Relaxed structures: Pna21 BiInO3(110) on I4/mmm Sr2ZnN2(001)

1 cell of BiInO3(110) on 5 of Sr2ZnN2(001), with [001] along [2-10]; the film is strained by +4.8% and +3.2% in the plane and −2.9% along its normal. The learned potential PET-MAD placed the film on the substrate, for up to three pairs of terminations. DFT then relaxed up to 6 Å on each side of the interface, with the rest of the substrate held and the rest of the film rigid, and the same atoms of each slab alone.

The interface (20 Bi, 20 In, 40 N, 60 O, 40 Sr and 20 Zn atoms), relaxed in r2SCAN+rVV10:
200
Lattice="3.8412 7.6824 0 -7.6824 3.8412 0 0 0 60.48" pbc="T T F"
Sr -7.677 3.843 7.928
Sr -3.836 3.843 7.928
Sr 0.005 3.843 7.928
Sr -3.836 7.684 7.928
Sr 0.005 7.684 7.928
N -1.917 1.92 8.217
N -5.758 5.762 8.217
N -1.917 5.762 8.217
N 1.924 5.762 8.217
N -1.917 9.603 8.217
Zn -1.919 1.922 10.038
Zn -5.76 5.763 10.038
Zn -1.919 5.763 10.038
Zn 1.922 5.763 10.038
Zn -1.919 9.604 10.038
N -1.922 1.92 11.862
N -5.763 5.762 11.862
N -1.922 5.762 11.862
N 1.92 5.762 11.862
N -1.922 9.603 11.862
Sr -3.845 3.841 12.044
Sr -0.004 3.841 12.044
Sr -3.845 7.682 12.044
Sr -0.004 7.682 12.044
Sr 3.837 7.682 12.044
Sr -1.921 1.921 14.388
Sr -5.762 5.762 14.388
Sr -1.921 5.762 14.388
Sr 1.921 5.762 14.388
Sr -1.921 9.603 14.388
N 0 0 14.584
N -3.841 3.841 14.584
N 0 3.841 14.584
N -3.841 7.682 14.584
N 0 7.682 14.584
Zn 0 0 16.41
Zn -3.841 3.841 16.41
Zn 0 3.841 16.41
Zn -3.841 7.682 16.41
Zn 0 7.682 16.41
N 0 0 18.236
N -3.841 3.841 18.236
N 0 3.841 18.236
N -3.841 7.682 18.236
N 0 7.682 18.236
Sr -1.921 1.921 18.433
Sr -5.762 5.762 18.433
Sr -1.921 5.762 18.433
Sr 1.921 5.762 18.433
Sr -1.921 9.603 18.433
Sr 0 0 20.78
Sr -3.841 3.841 20.78
Sr 0 3.841 20.78
Sr -3.841 7.682 20.78
Sr 0 7.682 20.78
N -1.921 1.921 20.976
N -5.762 5.762 20.976
N -1.921 5.762 20.976
N 1.921 5.762 20.976
N -1.921 9.603 20.976
Zn -1.921 1.921 22.802
Zn -5.762 5.762 22.802
Zn -1.921 5.762 22.802
Zn 1.921 5.762 22.802
Zn -1.921 9.603 22.802
N -1.921 1.921 24.628
N -5.762 5.762 24.628
N -1.921 5.762 24.628
N 1.921 5.762 24.628
N -1.921 9.603 24.628
Sr 0 0 24.824
Sr -3.841 3.841 24.824
Sr 0 3.841 24.824
Sr -3.841 7.682 24.824
Sr 0 7.682 24.824
Sr -1.907 5.745 27.13
Sr -1.936 9.628 27.117
Sr -1.893 1.944 27.207
Sr -5.784 5.754 27.225
Sr 1.913 5.771 27.157
N -3.841 3.831 27.253
N 0.017 3.832 27.36
N -3.847 7.663 27.363
N -0.025 7.679 27.374
N 3.831 7.683 27.467
Zn -3.839 3.833 29.053
Zn 0.034 3.846 29.207
Zn 0.074 7.73 29.169
Zn -3.915 7.751 29.153
Zn -0.03 0.149 29.316
N -3.847 3.841 30.845
Sr -1.821 9.74 30.82
Sr -2.131 5.619 30.938
N -3.797 8.01 30.94
N -0.088 4.109 30.996
N 0.189 7.909 30.974
N 0.047 0.092 31.147
Sr 1.882 5.861 31.127
Sr -1.821 2.188 31.825
Sr -5.574 5.129 32.216
O -3.274 6.104 32.948
Bi -0.344 7.259 33.016
O -1.787 9.006 33.045
Bi -3.814 8.124 33.093
O 1.515 5.816 33.748
O 0.943 8.636 33.946
O -1.431 3.933 34.241
O -4.734 4.03 34.48
In 0.578 4.138 34.642
In -2.879 5.354 34.785
In 2.535 7.426 34.802
O -5.478 6.74 34.906
In -1.376 9.737 34.932
O -1.7 7.196 35.166
O -0.321 1.542 35.318
O -3.481 10.011 35.264
Bi -5.798 5.075 36.264
Bi -1.775 2.733 36.361
O -0.115 4.142 36.687
O -3.527 5.134 36.726
O 1.67 7.214 36.717
O -0.659 9.254 36.802
Bi -0.61 7.068 37.07
Bi -4.32 8.928 37.111
O -2.694 7.789 38.15
O -3.414 10.558 38.132
O -5.642 6.2 38.348
O -1.152 2.183 38.477
In 0.448 3.885 38.739
In -3.406 5.82 38.706
In 2.322 7.749 38.709
In -1.501 9.665 38.744
O 1.92 5.448 38.972
O 0.142 8.107 39.102
O -4.221 3.722 39.369
O -1.536 4.878 39.365
Bi -2.269 3.123 40.416
Bi -6.024 5.047 40.455
O 0.371 3.145 40.743
O -4.191 6.242 40.692
O 2.918 7.489 40.73
O -2.303 9.27 40.681
Bi -0.74 7.161 41.006
Bi -4.633 9.144 40.969
O 0.922 5.953 42.051
O 0.234 8.797 42.055
O -2.035 4.396 42.322
O -5.227 4.221 42.451
In 0.201 4.016 42.68
In -3.627 5.922 42.713
In 2.106 7.862 42.718
In -1.754 9.786 42.683
O -2.155 7.486 42.946
O -3.933 10.145 43.076
O -0.613 1.919 43.343
O -5.611 6.916 43.339
Bi -2.417 3.243 44.429
Bi -6.344 5.161 44.39
O -0.583 4.438 44.666
O -3.704 5.183 44.716
O 1.305 7.467 44.655
O -1.157 9.526 44.704
Bi -1.026 7.341 44.943
Bi -4.815 9.198 44.98
O -3.153 7.991 46.025
O -3.841 10.835 46.029
O -6.11 6.434 46.296
O -1.62 2.417 46.425
In -0.02 4.119 46.687
In -3.874 6.054 46.654
In 1.854 7.983 46.657
In -1.969 9.899 46.691
O 1.452 5.682 46.92
O -0.326 8.341 47.05
O -4.609 3.925 47.233
O -1.997 5.08 47.345
Bi -2.747 3.296 48.263
Bi -6.48 5.197 48.363
O -0.114 3.234 48.638
O 2.492 7.75 48.622
O -4.632 6.371 48.659
O -2.699 9.767 48.659
Bi 2.721 5.607 48.995
Bi -1.038 7.336 49.099
O 0.495 6.042 50.094
O 0.028 8.911 50.077
O -5.888 4.532 50.442
In -0.239 4.088 50.54
O -2.441 4.564 50.598
In 1.903 8.171 50.632
In -4.042 6.44 50.67
O -2.561 7.85 50.709
In -2.237 9.97 50.746
O 3.292 6.626 50.956
O 1.599 3.336 51.336
O -0.941 2.165 51.436
Bi -6.537 5.343 52.282
O -4.956 2.773 52.392
Bi -3.174 3.756 52.51
O -4.259 5.561 52.554

The strained slab of Pna21 BiInO3(110) alone (20 Bi, 20 In and 60 O atoms), relaxed in r2SCAN+rVV10:
100
Lattice="3.8412 7.6824 0 -7.6824 3.8412 0 0 0 33.6" pbc="T T F"
O -1.661 9.067 6.941
Bi -3.748 8.854 6.981
O -3.468 6.836 7.106
Bi -0.461 7.086 7.233
O 1.295 5.816 8.087
O 0.737 8.56 8.152
O -1.514 4.221 8.547
O -4.68 4.095 8.828
In -3.213 5.657 8.762
In -1.105 9.743 8.833
In 0.561 4.001 8.871
O -3.557 9.919 8.883
In 2.433 7.548 8.961
O -1.507 7.155 9.06
O -0.269 1.63 9.376
O -5.386 6.795 9.427
Bi -6.035 5.014 10.401
Bi -1.984 3.181 10.509
O -3.038 5.165 10.843
O -0.793 9.246 10.843
O -0.113 4.25 10.873
O 1.662 7.16 10.858
Bi -0.604 7.068 11.135
Bi -4.38 8.898 11.256
O -3.41 10.579 12.147
O -2.773 7.807 12.278
O -5.639 6.196 12.448
O -1.149 2.18 12.577
In 0.451 3.881 12.84
In -3.403 5.817 12.806
In 2.325 7.745 12.809
In -1.498 9.662 12.844
O 1.923 5.444 13.072
O 0.145 8.104 13.202
O -4.217 3.719 13.469
O -1.532 4.874 13.465
Bi -2.266 3.12 14.516
Bi -6.021 5.043 14.555
O 0.374 3.142 14.843
O -4.188 6.238 14.792
O 2.921 7.485 14.83
O -2.299 9.267 14.781
Bi -0.737 7.157 15.106
Bi -4.63 9.141 15.07
O 0.925 5.95 16.151
O 0.237 8.793 16.156
O -2.032 4.393 16.422
O -5.224 4.217 16.551
In 0.204 4.013 16.78
In -3.624 5.919 16.814
In 2.11 7.858 16.818
In -1.75 9.783 16.783
O -2.152 7.482 17.046
O -3.93 10.141 17.176
O -0.61 1.915 17.443
O -5.608 6.912 17.439
Bi -2.414 3.24 18.529
Bi -6.341 5.157 18.49
O -0.58 4.434 18.766
O -3.701 5.179 18.817
O 1.308 7.463 18.755
O -1.154 9.523 18.804
Bi -1.023 7.337 19.044
Bi -4.812 9.195 19.08
O -3.15 7.987 20.125
O -3.838 10.831 20.13
O -6.107 6.43 20.396
O -1.617 2.414 20.525
In -0.017 4.115 20.788
In -3.871 6.051 20.754
In 1.857 7.979 20.757
In -1.966 9.896 20.792
O 1.455 5.679 21.02
O -0.323 8.338 21.15
O -4.606 3.921 21.334
O -1.994 5.076 21.446
Bi -2.744 3.293 22.363
Bi -6.476 5.193 22.463
O -0.111 3.23 22.739
O 2.495 7.746 22.722
O -4.629 6.367 22.759
O -2.696 9.764 22.759
Bi 2.724 5.603 23.095
Bi -1.035 7.332 23.199
O 0.498 6.039 24.194
O 0.031 8.908 24.177
O -5.885 4.529 24.543
In -0.236 4.085 24.64
O -2.438 4.561 24.698
In 1.906 8.168 24.732
In -4.039 6.437 24.77
O -2.557 7.846 24.81
In -2.234 9.967 24.846
O 3.295 6.623 25.056
O 1.603 3.333 25.436
O -0.938 2.161 25.536
Bi -6.533 5.339 26.382
O -4.953 2.77 26.492
Bi -3.171 3.752 26.61
O -4.256 5.557 26.654

The interface (20 Bi, 20 In, 40 N, 60 O, 40 Sr and 20 Zn atoms), relaxed in r2SCAN+rVV10:
200
Lattice="3.8412 7.6824 0 -7.6824 3.8412 0 0 0 60.48" pbc="T T F"
Sr -7.677 3.843 7.857
Sr -3.836 3.843 7.857
Sr 0.005 3.843 7.857
Sr -3.836 7.684 7.857
Sr 0.005 7.684 7.857
N -1.917 1.92 8.147
N -5.758 5.762 8.147
N -1.917 5.762 8.147
N 1.924 5.762 8.147
N -1.917 9.603 8.147
Zn -1.919 1.922 9.967
Zn -5.76 5.763 9.967
Zn -1.919 5.763 9.967
Zn 1.922 5.763 9.967
Zn -1.919 9.604 9.967
N -1.922 1.92 11.791
N -5.763 5.762 11.791
N -1.922 5.762 11.791
N 1.92 5.762 11.791
N -1.922 9.603 11.791
Sr -3.845 3.841 11.973
Sr -0.004 3.841 11.973
Sr -3.845 7.682 11.973
Sr -0.004 7.682 11.973
Sr 3.837 7.682 11.973
Sr -1.921 1.921 14.317
Sr -5.762 5.762 14.317
Sr -1.921 5.762 14.317
Sr 1.921 5.762 14.317
Sr -1.921 9.603 14.317
N 0 0 14.513
N -3.841 3.841 14.513
N 0 3.841 14.513
N -3.841 7.682 14.513
N 0 7.682 14.513
Zn 0 0 16.339
Zn -3.841 3.841 16.339
Zn 0 3.841 16.339
Zn -3.841 7.682 16.339
Zn 0 7.682 16.339
N 0 0 18.166
N -3.841 3.841 18.166
N 0 3.841 18.166
N -3.841 7.682 18.166
N 0 7.682 18.166
Sr -1.921 1.921 18.362
Sr -5.762 5.762 18.362
Sr -1.921 5.762 18.362
Sr 1.921 5.762 18.362
Sr -1.921 9.603 18.362
Sr 0 0 20.709
Sr -3.841 3.841 20.709
Sr 0 3.841 20.709
Sr -3.841 7.682 20.709
Sr 0 7.682 20.709
N -1.921 1.921 20.905
N -5.762 5.762 20.905
N -1.921 5.762 20.905
N 1.921 5.762 20.905
N -1.921 9.603 20.905
Zn -1.921 1.921 22.731
Zn -5.762 5.762 22.731
Zn -1.921 5.762 22.731
Zn 1.921 5.762 22.731
Zn -1.921 9.603 22.731
N -1.921 1.921 24.558
N -5.762 5.762 24.558
N -1.921 5.762 24.558
N 1.921 5.762 24.558
N -1.921 9.603 24.558
Sr 0 0 24.754
Sr -3.841 3.841 24.754
Sr 0 3.841 24.754
Sr -3.841 7.682 24.754
Sr 0 7.682 24.754
Sr -1.927 1.924 27.064
Sr -5.77 5.784 27.062
Sr 1.92 5.761 27.104
Sr -1.91 9.567 27.116
N -0.007 3.83 27.189
Sr -1.911 5.771 27.156
N -3.829 7.669 27.178
N -3.829 11.508 27.33
N -3.85 3.83 27.385
N 0.016 7.679 27.4
Zn 0.074 3.943 28.999
Zn -3.893 7.67 28.986
Zn -0.008 0.01 29.128
Zn -3.912 3.889 29.19
Zn 0.021 7.595 29.25
Sr -1.859 2.133 30.75
N 0.076 3.909 30.784
N -4.023 7.749 30.763
N -0.068 0.204 30.934
N -3.798 3.985 31.017
Sr -5.669 5.89 31.076
N 0 7.619 31.088
Sr -2.149 9.149 31.282
Sr 1.829 5.598 31.488
Sr -1.625 5.559 32.042
O -1.832 3.005 32.927
Bi -0.284 0.4 33.044
Bi -3.985 3.186 33.051
O -3.608 9.867 33.092
O -5.934 4.801 33.217
O -3.364 4.82 34.262
O -0.054 5.278 34.325
O -1.821 7.685 34.501
In -1.287 3.54 34.843
In 0.295 7.365 34.803
In -3.426 9.083 34.931
In -5.266 5.625 34.99
O -2.938 1.663 35.147
O 0.282 2.196 35.338
O 2.354 6.396 35.427
O -4.651 7.493 35.583
Bi 1.339 4.855 36.5
Bi -2.384 6.686 36.566
O -2.014 3.821 36.813
O -5.381 4.542 36.769
O -2.548 8.913 36.841
O -0.165 6.859 36.86
Bi -3.761 2.501 37.037
Bi -0.044 0.781 37.08
O -2.19 1.351 38.177
O 0.585 2.464 38.242
O 2.268 5.691 38.428
O -3.639 6.873 38.557
In -1.286 3.4 38.824
In -5.112 5.308 38.79
In 0.623 7.251 38.787
In -3.238 9.173 38.82
O -6.712 3.606 39.053
O -3.518 3.78 39.183
O -0.567 5.341 39.45
O -1.254 8.182 39.446
Bi 1.575 4.693 40.536
Bi -2.217 6.543 40.497
O -1.121 2.522 40.762
O -5.678 5.629 40.811
O 1.431 6.877 40.773
O -3.784 8.668 40.823
Bi 0.177 0.582 41.05
Bi -3.746 2.506 41.087
O -5.709 3.111 42.131
O -3.021 4.267 42.136
O -1.34 7.494 42.402
O 0.436 4.835 42.531
In -1.037 3.271 42.764
In -4.893 5.204 42.798
In 0.837 7.136 42.794
In -2.985 9.055 42.761
O -2.637 1.569 43.027
O 0.557 1.742 43.157
O 2.822 6.145 43.419
O -4.174 7.145 43.424
Bi 1.858 4.505 44.471
Bi -2.032 6.496 44.51
O -4.728 4.325 44.736
O -2.177 8.68 44.747
O -1.603 3.592 44.785
O 0.291 6.631 44.797
Bi -3.431 2.386 45.024
Bi -7.353 4.31 45.061
O -1.634 1.074 46.105
O 1.054 2.229 46.11
O -4.947 9.298 46.376
O -3.171 6.639 46.505
In -4.644 5.074 46.738
In 1.091 7.017 46.734
In -0.818 3.166 46.772
In -2.77 8.939 46.768
O -6.244 3.372 47.001
O -3.05 3.546 47.131
O -0.095 5.109 47.405
O -0.796 7.926 47.386
Bi -1.731 6.282 48.419
Bi 2.087 4.543 48.546
O -0.812 2.326 48.68
O -5.316 5.463 48.668
O 1.79 6.676 48.782
O -3.331 8.542 48.791
Bi -7.068 4.172 48.987
Bi -3.314 2.387 49.124
O -5.361 2.989 50.077
O -2.727 4.177 50.191
O -0.873 7.203 50.374
In -0.564 2.803 50.705
O 0.78 4.381 50.701
In -4.609 5.103 50.656
In 1.395 7.202 50.818
In -2.596 8.938 50.772
O -2.185 1.546 50.973
O -6.704 5.243 51.025
O -4.028 6.987 51.322
O -4.556 9.75 51.251
Bi 2.149 4.436 52.34
Bi -1.397 6.469 52.347
O 0.708 6.416 52.617
O -1.875 8.426 52.634

The strained slab of Pna21 BiInO3(110) alone (20 Bi, 20 In and 60 O atoms), relaxed in r2SCAN+rVV10:
100
Lattice="3.8412 7.6824 0 -7.6824 3.8412 0 0 0 33.6" pbc="T T F"
O -6.062 5.719 6.947
O -1.522 2.732 6.963
Bi -0.226 1.073 7.244
Bi -3.974 2.72 7.24
O -5.894 3.142 8.278
O -3.369 4.381 8.322
O -1.873 7.637 8.539
O 0.143 5.19 8.594
In -1.303 3.743 8.771
In -5.222 5.434 8.812
In 0.156 7.241 8.863
In -3.216 9.222 8.927
O 0.625 9.262 8.872
O 0.051 1.919 9.214
O 2.606 6.305 9.368
O -4.445 7.309 9.52
Bi 1.489 4.831 10.458
Bi -2.554 6.69 10.583
O -1.966 3.746 10.801
O -5.045 4.613 10.794
O 0.053 6.721 10.884
O -2.509 8.86 10.912
Bi -3.854 2.723 11.044
Bi -0.185 0.696 11.184
O -2.074 1.309 12.193
O 0.589 2.424 12.196
O 2.282 5.688 12.449
O -3.625 6.87 12.579
In -1.272 3.398 12.845
In -5.098 5.306 12.811
In 0.637 7.249 12.808
In -3.224 9.171 12.841
O -6.698 3.604 13.074
O -3.504 3.777 13.204
O -0.553 5.339 13.471
O -1.24 8.18 13.467
Bi -2.203 6.54 14.518
Bi 1.589 4.69 14.557
O -1.107 2.519 14.783
O -5.664 5.627 14.832
O 1.444 6.874 14.794
O -3.77 8.666 14.844
Bi 0.191 0.58 15.071
Bi -3.732 2.504 15.108
O -5.695 3.109 16.152
O -3.007 4.264 16.157
O -1.326 7.492 16.424
O 0.45 4.832 16.552
In -1.023 3.268 16.785
In -4.879 5.202 16.819
In 0.851 7.133 16.815
In -2.971 9.052 16.782
O -2.623 1.566 17.048
O 0.571 1.739 17.178
O 2.836 6.142 17.441
O -4.16 7.142 17.445
Bi 1.872 4.503 18.492
Bi -2.019 6.494 18.531
O -1.589 3.589 18.806
O -4.714 4.323 18.757
O 0.305 6.628 18.818
O -2.163 8.678 18.768
Bi -3.417 2.383 19.045
Bi -7.339 4.307 19.082
O -1.62 1.071 20.126
O 1.068 2.227 20.131
O -4.933 9.295 20.397
O -3.157 6.636 20.526
In -0.804 3.164 20.793
In -4.63 5.072 20.759
In 1.104 7.015 20.756
In -2.756 8.937 20.789
O -6.23 3.37 21.022
O -3.036 3.543 21.152
O -0.081 5.106 21.426
O -0.782 7.923 21.407
Bi -1.717 6.28 22.44
Bi 2.101 4.541 22.567
O -0.798 2.324 22.701
O -5.302 5.461 22.689
O 1.804 6.673 22.803
O -3.317 8.539 22.812
Bi -7.054 4.17 23.008
Bi -3.3 2.384 23.145
O -5.347 2.986 24.098
O -2.713 4.174 24.212
O -0.859 7.2 24.395
In -0.55 2.801 24.726
O 0.793 4.379 24.722
In -4.595 5.101 24.677
In 1.409 7.199 24.839
In -2.582 8.936 24.793
O -2.171 1.544 24.994
O -6.69 5.241 25.047
O -4.014 6.984 25.343
O -4.542 9.747 25.272
Bi 2.163 4.433 26.361
Bi -1.383 6.467 26.368
O 0.722 6.413 26.638
O -1.861 8.423 26.655

The interface (20 Bi, 20 In, 40 N, 60 O, 40 Sr and 20 Zn atoms), relaxed in r2SCAN+rVV10:
200
Lattice="3.8412 7.6824 0 -7.6824 3.8412 0 0 0 60.48" pbc="T T F"
Sr -7.677 3.843 7.395
Sr -3.836 3.843 7.395
Sr 0.005 3.843 7.395
Sr -3.836 7.684 7.395
Sr 0.005 7.684 7.395
N -1.917 1.92 7.684
N -5.758 5.762 7.684
N -1.917 5.762 7.684
N 1.924 5.762 7.684
N -1.917 9.603 7.684
Zn -1.919 1.922 9.505
Zn -5.76 5.763 9.505
Zn -1.919 5.763 9.505
Zn 1.922 5.763 9.505
Zn -1.919 9.604 9.505
N -1.922 1.92 11.329
N -5.763 5.762 11.329
N -1.922 5.762 11.329
N 1.92 5.762 11.329
N -1.922 9.603 11.329
Sr -3.845 3.841 11.511
Sr -0.004 3.841 11.511
Sr -3.845 7.682 11.511
Sr -0.004 7.682 11.511
Sr 3.837 7.682 11.511
Sr -1.921 1.921 13.855
Sr -5.762 5.762 13.855
Sr -1.921 5.762 13.855
Sr 1.921 5.762 13.855
Sr -1.921 9.603 13.855
N 0 0 14.051
N -3.841 3.841 14.051
N 0 3.841 14.051
N -3.841 7.682 14.051
N 0 7.682 14.051
Zn 0 0 15.877
Zn -3.841 3.841 15.877
Zn 0 3.841 15.877
Zn -3.841 7.682 15.877
Zn 0 7.682 15.877
N 0 0 17.704
N -3.841 3.841 17.704
N 0 3.841 17.704
N -3.841 7.682 17.704
N 0 7.682 17.704
Sr -1.921 1.921 17.9
Sr -5.762 5.762 17.9
Sr -1.921 5.762 17.9
Sr 1.921 5.762 17.9
Sr -1.921 9.603 17.9
Sr 0 0 20.247
Sr -3.841 3.841 20.247
Sr 0 3.841 20.247
Sr -3.841 7.682 20.247
Sr 0 7.682 20.247
N -1.921 1.921 20.443
N -5.762 5.762 20.443
N -1.921 5.762 20.443
N 1.921 5.762 20.443
N -1.921 9.603 20.443
Zn -1.921 1.921 22.269
Zn -5.762 5.762 22.269
Zn -1.921 5.762 22.269
Zn 1.921 5.762 22.269
Zn -1.921 9.603 22.269
N -1.921 1.921 24.096
N -5.762 5.762 24.096
N -1.921 5.762 24.096
N 1.921 5.762 24.096
N -1.921 9.603 24.096
Sr 0 0 24.292
Sr -3.841 3.841 24.292
Sr 0 3.841 24.292
Sr -3.841 7.682 24.292
Sr 0 7.682 24.292
Sr -5.773 5.777 26.619
Sr 1.929 5.772 26.635
Sr -1.922 9.595 26.594
Sr -1.905 1.921 26.663
Sr -1.904 5.777 26.683
N -7.672 3.844 26.767
N -3.838 7.669 26.762
N -3.846 3.833 26.882
N 0.002 3.849 26.867
N 0.005 7.689 26.868
Zn -7.612 3.882 28.582
Zn -3.872 7.678 28.575
Zn -3.865 3.828 28.681
Zn 0.042 3.941 28.696
Zn 0.052 7.708 28.701
N -7.553 3.894 30.385
N -3.877 7.767 30.377
N -3.781 3.95 30.494
N 0.079 3.982 30.521
N 0.083 7.781 30.529
Sr -2.044 9.384 30.453
Sr -5.678 5.931 30.683
Sr 2.039 6.011 30.751
Sr -1.628 1.96 30.945
Sr -1.755 5.674 31.262
Bi -4.281 3.445 32.5
O -2.226 3.574 32.782
O -4.857 5.419 32.927
Bi 1.282 4.232 33.391
O -0.428 5.396 34.042
O 2.214 6.266 33.994
O 0.248 2.592 34.35
In -1.641 3.646 34.756
In 0.359 7.254 34.772
In -5.469 5.396 34.923
In -3.588 9.344 34.932
O -6.08 3.261 34.975
O -4.971 7.597 35.077
O -2.762 1.524 35.205
O -1.781 8.066 35.201
O -3.57 4.348 35.417
Bi -4.418 2.617 36.394
Bi -0.757 1.085 36.612
O -1.09 3.203 36.778
O 0.159 6.59 36.772
O -6.262 5.451 36.874
O -4.284 9.662 36.886
Bi -2.112 6.633 36.961
Bi 1.729 4.436 37.143
O -4.363 7.202 38.191
O -1.588 8.292 38.198
O -3.748 3.826 38.417
O -1.972 1.167 38.545
In -1.571 3.468 38.808
In -5.393 5.387 38.775
In 0.396 7.285 38.778
In -3.459 9.219 38.812
O -1.203 5.583 39.041
O 1.991 5.756 39.171
O 0.414 2.477 39.434
O -6.582 3.477 39.438
Bi -0.55 0.837 40.485
Bi -4.441 2.829 40.524
O -3.295 8.34 40.75
O -2.116 2.963 40.811
O -4.585 5.012 40.761
O -0.17 7.606 40.799
Bi -1.997 6.4 41.038
Bi 1.763 4.483 41.075
O -0.2 5.088 42.119
O 2.487 6.244 42.124
O 0.328 1.789 42.39
O -5.579 2.971 42.52
In -1.317 3.349 42.749
In -5.178 5.272 42.782
In 0.616 7.181 42.786
In -3.211 9.089 42.752
O -4.811 7.387 43.015
O -1.617 7.56 43.145
O -2.507 1.439 43.412
O -3.193 4.281 43.408
Bi -0.365 0.791 44.498
Bi -4.157 2.641 44.459
O -0.509 2.975 44.735
O 0.78 6.302 44.724
O -5.724 4.766 44.785
O -3.777 9.41 44.773
Bi 2.078 4.363 45.012
Bi -1.845 6.287 45.049
O -3.808 6.892 46.093
O -1.12 8.048 46.098
O -3.279 3.592 46.364
O -1.504 0.933 46.493
In -4.925 5.153 46.723
In 0.864 7.051 46.726
In -1.103 3.234 46.756
In -2.992 8.985 46.76
O -0.735 5.349 46.989
O 2.459 5.522 47.119
O 0.878 2.255 47.314
O -6.081 3.246 47.398
Bi -0.079 0.679 48.473
Bi -3.996 2.662 48.452
O -1.679 2.684 48.692
O -4.087 4.826 48.661
O 0.407 7.302 48.749
O -2.804 8.156 48.724
Bi 2.142 4.291 49.037
Bi -1.408 6.204 48.979
O 0.136 4.828 50.031
O 2.914 6.044 49.982
O 0.827 1.83 50.233
O -5.25 2.985 50.562
In -0.962 3.075 50.638
In -4.777 5.127 50.638
In -2.802 8.985 50.655
In 1.18 6.985 50.898
O -4.458 7.172 51.11
O -0.762 8.024 51.121
O -2.897 3.971 51.257
O -2.033 1.348 51.366
Bi -3.864 2.15 52.128
O 1.423 5.816 52.573
O -3.169 9.237 52.651
Bi -4.891 8.234 53.027

The strained slab of Pna21 BiInO3(110) alone (20 Bi, 20 In and 60 O atoms), relaxed in r2SCAN+rVV10:
100
Lattice="3.8412 7.6824 0 -7.6824 3.8412 0 0 0 33.6" pbc="T T F"
Bi -4.771 3.424 6.543
O -4.977 5.411 6.914
O -2.818 3.162 7.009
Bi 1.265 4.453 7.445
O -0.474 5.421 8.214
O 2.141 6.309 8.313
O -5.916 3.152 8.431
O 0.278 2.764 8.457
In -1.732 3.678 8.681
In -5.451 5.563 8.896
In 0.24 7.323 8.934
In -3.504 9.346 8.94
O -4.926 7.677 9.024
O -1.826 8 9.333
O -2.772 1.524 9.515
O -3.511 4.533 9.559
Bi -0.906 1.14 10.601
Bi -4.53 2.971 10.562
O -1.023 3.256 10.828
O -5.947 4.884 10.835
O 0.4 6.531 10.882
O -4.163 9.714 10.914
Bi 1.724 4.671 11.113
Bi -2.231 6.613 11.097
O -4.241 7.176 12.171
O -1.529 8.297 12.27
O -3.695 3.852 12.458
O -1.92 1.193 12.587
In -5.34 5.413 12.816
In 0.448 7.311 12.819
In -1.519 3.494 12.85
In -3.407 9.245 12.854
O -1.151 5.609 13.082
O 2.043 5.782 13.213
O 0.466 2.503 13.475
O -6.53 3.503 13.48
Bi -0.498 0.863 14.527
Bi -4.388 2.854 14.566
O -4.533 5.038 14.803
O -0.118 7.632 14.841
O -3.243 8.366 14.791
O -2.064 2.989 14.853
Bi 1.815 4.509 15.117
Bi -1.945 6.426 15.08
O -0.148 5.114 16.161
O 2.54 6.27 16.166
O 0.38 1.815 16.432
O -5.527 2.997 16.561
In -1.265 3.375 16.79
In -5.126 5.298 16.824
In 0.668 7.207 16.828
In -3.159 9.115 16.793
O -4.758 7.413 17.056
O -1.564 7.586 17.187
O -3.141 4.307 17.449
O -2.455 1.465 17.454
Bi -0.313 0.817 18.54
Bi -4.105 2.667 18.5
O -0.457 3.001 18.776
O -5.671 4.792 18.827
O 0.833 6.328 18.765
O -3.725 9.436 18.815
Bi 2.13 4.389 19.054
Bi -1.792 6.313 19.09
O -3.756 6.918 20.135
O -1.067 8.074 20.14
O -3.227 3.618 20.406
O -1.452 0.959 20.535
In -1.051 3.26 20.798
In -4.872 5.179 20.764
In 0.916 7.077 20.767
In -2.939 9.011 20.802
O -0.683 5.375 21.03
O 2.511 5.548 21.161
O 0.93 2.281 21.356
O -6.029 3.272 21.44
Bi -0.027 0.705 22.514
Bi -3.944 2.688 22.494
O -1.627 2.71 22.734
O -4.035 4.852 22.703
O 0.459 7.328 22.791
O -2.752 8.182 22.766
Bi -1.355 6.229 23.021
Bi -5.488 8.159 23.078
O 2.966 6.07 24.024
O 0.189 4.854 24.072
O 0.879 1.856 24.274
O -5.198 3.011 24.604
In -0.91 3.101 24.679
In -4.724 5.153 24.68
In -2.75 9.011 24.697
In 1.233 7.011 24.939
O -4.406 7.198 25.152
O -0.71 8.05 25.163
O -2.844 3.997 25.299
O -1.981 1.374 25.407
Bi -3.811 2.176 26.169
O 1.475 5.842 26.615
O -3.117 9.263 26.692
Bi -4.838 8.26 27.069
